Relaxed structures: P21/c XeF4(10-2) on P4mm BaTiO3(110)

1 cell of XeF4(10-2) on 2 of BaTiO3(110), with [010] along [1-10]; the film is strained by −0.4% and −1.3% in the plane and +0.2% along its normal. The learned potential PET-MAD placed the film on the substrate, for up to three pairs of terminations. DFT then relaxed up to 6 Å on each side of the interface, with the rest of the substrate held and the rest of the film rigid, and the same atoms of each slab alone.

The interface (14 Ba, 48 F, 42 O, 14 Ti and 12 Xe atoms), relaxed in r2SCAN+rVV10:
130
Lattice="0 5.6231 0 -8.0758 0 0 0 0 56" pbc="T T F"
O -6.103 1.396 7.592
O -2.065 1.396 7.592
Ba -4.04 5.618 8.613
Ba -0.002 5.618 8.613
O -4.111 2.929 8.774
O -0.073 2.929 8.774
Ti -6.017 2.592 8.856
Ti -1.979 2.592 8.856
O -6.12 4.353 10.098
O -2.082 4.353 10.098
O -6.091 1.456 10.262
O -2.053 1.456 10.262
Ba -8.06 2.79 11.612
Ba -4.022 2.79 11.612
Ti -5.972 5.542 11.568
Ti -1.935 5.542 11.568
O -4.129 5.612 11.566
O -0.091 5.612 11.566
O -6.101 1.406 12.994
O -2.063 1.406 12.994
O -6.101 4.217 12.994
O -2.063 4.217 12.994
Ba -8.063 0 14.4
Ba -4.025 0 14.4
Ti -5.989 2.812 14.4
O -4.123 2.812 14.4
Ti -1.951 2.812 14.4
O -0.085 2.812 14.4
O -6.101 1.406 15.806
O -2.063 1.406 15.806
O -6.101 4.217 15.806
O -2.063 4.217 15.806
Ti -5.989 0 17.211
O -4.123 0 17.211
Ti -1.951 0 17.211
O -0.085 0 17.211
Ba -8.063 2.812 17.211
Ba -4.025 2.812 17.211
O -6.101 1.406 18.617
O -2.063 1.406 18.617
O -6.101 4.217 18.617
O -2.063 4.217 18.617
Ba -8.063 0 20.023
Ba -4.025 0 20.023
Ti -5.989 2.812 20.023
O -4.123 2.812 20.023
Ti -1.951 2.812 20.023
O -0.085 2.812 20.023
O -6.1 1.408 21.439
O -2.067 1.428 21.37
O -6.103 4.208 21.406
O -2.066 4.214 21.386
Ba -4.002 2.807 22.83
Ba -0.008 2.796 22.82
O -4.144 5.618 22.799
O -0.077 5.617 22.831
Ti -5.973 5.614 22.873
Ti -1.946 5.599 22.939
O -2.076 1.421 24.151
O -6.097 4.17 24.185
O -2.075 4.265 24.174
O -6.11 1.33 24.299
Ti -5.96 2.807 25.489
O -0.072 2.81 25.513
O -4.15 2.779 25.575
Ti -1.948 2.665 25.694
Ba -0.025 5.573 25.998
Ba -4.06 5.621 26.473
O -1.97 1.419 26.877
F -6.135 4.177 26.864
F -2.057 4.155 26.89
O -6.25 1.617 27.171
F -4.189 2.806 28.574
F -0.033 4.764 28.559
F -4.625 0.194 28.923
Xe -6.019 2.207 28.985
F -7.931 1.828 29.298
Xe -1.561 4.809 29.929
F -5.829 2.64 30.945
F -2.922 2.058 31.018
F -6.739 5.349 30.975
F -2.932 4.83 31.35
F -0.759 1.301 32.454
F -4.765 0.455 32.667
Xe -2.445 2.208 32.909
Xe -6.407 5.082 32.889
F -0.042 4.104 33.095
F -4.125 3.1 33.372
F -6.552 2.066 34.385
F -2.519 5.104 34.381
F -1.857 2.321 34.788
F -5.909 4.908 34.788
F -0.192 0.295 35.775
F -4.229 1.325 35.777
Xe -1.883 5.013 36.248
Xe -5.929 2.201 36.252
F -7.628 3.085 36.717
F -3.573 4.1 36.711
F -1.909 2.066 37.715
F -5.952 5.104 37.711
F -5.29 2.321 38.118
F -1.266 4.908 38.119
F -3.625 0.295 39.105
F -7.662 1.325 39.107
Xe -1.286 2.201 39.582
Xe -5.315 5.013 39.578
F -2.985 3.085 40.048
F -7.006 4.1 40.041
F -5.342 2.066 41.045
F -1.309 5.104 41.041
F -0.647 2.321 41.449
F -4.699 4.908 41.449
F -7.121 0.146 42.539
F -3.079 1.413 42.545
Xe -4.858 2.172 42.963
Xe -0.821 5.01 42.958
F -6.624 2.941 43.383
F -2.587 4.236 43.366
F -1.018 2.122 44.508
F -5.044 5.055 44.507
F -4.38 2.258 44.895
F -0.345 4.924 44.889
F -2.798 0.085 46.063
F -6.832 1.472 46.052
Xe -0.566 2.175 46.44
Xe -4.607 5.008 46.443
F -2.355 2.904 46.87
F -6.399 4.276 46.855
F -0.099 2.204 48.339
F -4.148 4.996 48.345

The strained slab of P21/c XeF4(10-2) alone (48 F and 12 Xe atoms), relaxed in r2SCAN+rVV10:
60
Lattice="0 5.6231 0 -8.0758 0 0 0 0 34.56" pbc="T T F"
F -7.363 2.151 6.881
F -3.326 5.017 6.884
F -5.065 1.551 8.275
F -1.026 5.617 8.278
Xe -6.858 2.193 8.754
Xe -2.819 4.975 8.757
F -0.59 2.821 9.201
F -4.627 4.346 9.204
F -3.072 2.103 10.366
F -7.109 5.055 10.361
F -6.348 2.252 10.661
F -2.307 4.912 10.662
F -4.823 0.129 11.824
F -0.784 1.419 11.824
Xe -2.53 2.195 12.257
Xe -6.569 4.976 12.254
F -4.273 2.971 12.709
F -0.233 4.196 12.713
F -6.703 2.043 13.747
F -2.67 5.081 13.743
F -2.008 2.299 14.15
F -6.06 4.885 14.15
F -0.343 0.273 15.137
F -4.38 1.302 15.139
Xe -6.08 2.178 15.614
Xe -2.033 4.99 15.61
F -7.779 3.063 16.079
F -3.724 4.077 16.073
F -2.06 2.043 17.077
F -6.103 5.081 17.073
F -5.441 2.299 17.48
F -1.417 4.885 17.481
F -3.776 0.273 18.467
F -7.813 1.302 18.47
Xe -1.436 2.178 18.944
Xe -5.466 4.99 18.94
F -3.136 3.063 19.41
F -7.157 4.077 19.404
F -5.492 2.043 20.407
F -1.46 5.081 20.403
F -0.797 2.299 20.811
F -4.85 4.885 20.811
F -7.271 0.123 21.901
F -3.23 1.39 21.908
Xe -5.008 2.149 22.325
Xe -0.971 4.987 22.32
F -6.775 2.918 22.745
F -2.738 4.213 22.728
F -1.169 2.099 23.87
F -5.194 5.032 23.869
F -4.531 2.235 24.258
F -0.496 4.902 24.251
F -2.948 0.062 25.425
F -6.983 1.449 25.414
Xe -0.716 2.152 25.802
Xe -4.757 4.985 25.805
F -2.506 2.881 26.232
F -6.55 4.254 26.218
F -0.25 2.182 27.701
F -4.298 4.973 27.707
